Relaxed surfaces of ZrN (Fm-3m)

Miller indices refer to the conventional cell with roughly a = 4.6 Å. A slab's termination, or an adsorbate's site, needn't be the most stable one. Unless it was free, the lattice is the bulk crystal's, which may come from another functional.

A (100) slab with CH3 added as an adsorbate (CH3N16Zr16), relaxed in r2SCAN with the first 16 atoms held:
36
Lattice="6.4856 0 0 0 6.4856 0 0 0 21.879" pbc="T T F"
N 1.621 1.621 6.217
N 4.864 1.621 6.217
N 1.621 4.864 6.217
N 4.864 4.864 6.217
Zr 0 0 6.36
Zr 3.243 0 6.36
Zr 0 3.243 6.36
Zr 3.243 3.243 6.36
N 0 0 8.505
N 3.243 0 8.505
N 0 3.243 8.505
N 3.243 3.243 8.505
Zr 1.621 1.621 8.572
Zr 4.864 1.621 8.572
Zr 1.621 4.864 8.572
Zr 4.864 4.864 8.572
Zr 0.024 0.023 10.788
Zr 3.219 0.025 10.791
Zr 0.026 3.219 10.79
Zr 3.221 3.22 10.792
N 1.621 1.621 10.903
N 4.866 1.621 10.885
N 1.622 4.865 10.885
N 4.864 4.864 10.917
Zr 4.864 1.622 13.02
Zr 1.623 4.864 13.02
Zr 4.865 4.864 13.011
N 3.249 3.248 13.116
N 6.48 3.251 13.112
N 3.25 6.481 13.115
N 6.48 6.479 13.111
Zr 1.621 1.621 13.307
C 1.565 1.6 15.616
H 1.931 0.657 16.041
H 0.552 1.738 16.014
H 2.177 2.392 16.065

A (100) slab with CH3 added as an adsorbate (CH3N16Zr16), relaxed in r2SCAN with the first 16 atoms held:
36
Lattice="6.4856 0 0 0 6.4856 0 0 0 21.879" pbc="T T F"
N 1.621 1.621 6.217
N 4.864 1.621 6.217
N 1.621 4.864 6.217
N 4.864 4.864 6.217
Zr 0 0 6.36
Zr 3.243 0 6.36
Zr 0 3.243 6.36
Zr 3.243 3.243 6.36
N 0 0 8.505
N 3.243 0 8.505
N 0 3.243 8.505
N 3.243 3.243 8.505
Zr 1.621 1.621 8.572
Zr 4.864 1.621 8.572
Zr 1.621 4.864 8.572
Zr 4.864 4.864 8.572
Zr 0.02 0 10.772
Zr 3.223 0 10.771
Zr 0.039 3.243 10.801
Zr 3.206 3.243 10.798
N 4.864 1.632 10.884
N 4.864 4.854 10.884
N 1.622 1.615 10.952
N 1.622 4.87 10.952
N 3.334 0 12.995
N 6.391 0 12.991
Zr 4.868 1.624 12.994
Zr 4.868 4.861 12.994
Zr 1.622 1.553 13.169
N 0.008 3.243 13.174
N 3.237 3.243 13.171
Zr 1.622 4.932 13.169
C 1.681 0 15.244
H 2.294 0.851 15.592
H 2.294 5.634 15.592
H 0.765 0 15.843
